Relaxed crystal structures

FeCo3B (Cmcm), relaxed in PBE:
{"group": "Cmcm", "cell": {"a": 2.673, "b": 8.313, "c": 8.894}, "sites": [["Fe", "4a", 0, 0, 0], ["Co", "8f", 0, 0.2773, 0.112], ["Co", "4c", 0, 0.5635, 0.25], ["B", "4c", 0, 0.8837, 0.25]]}

FeCo2B (Pmc21), relaxed in PBE:
{"group": "Pmc2_1", "cell": {"a": 6.592, "b": 4.421, "c": 5.231}, "sites": [["Fe", "4c", 0.192, 0.1048, 0.181], ["Co", "4c", 0.3101, 0.3978, 0.816], ["Co", "2a", 0, 0.6175, 0.0221], ["Co", "2b", 0.5, 0.8844, 0.9722], ["B", "2a", 0, 0.1953, 0.8733], ["B", "2b", 0.5, 0.3136, 0.1183]]}

FeCo2B (Cmcm), relaxed in PBE:
{"group": "Cmcm", "cell": {"a": 2.769, "b": 8.377, "c": 6.547}, "sites": [["Fe", "4c", 0, 0.4358, 0.25], ["Co", "8f", 0, 0.1389, 0.0571], ["B", "4c", 0, 0.7389, 0.25]]}
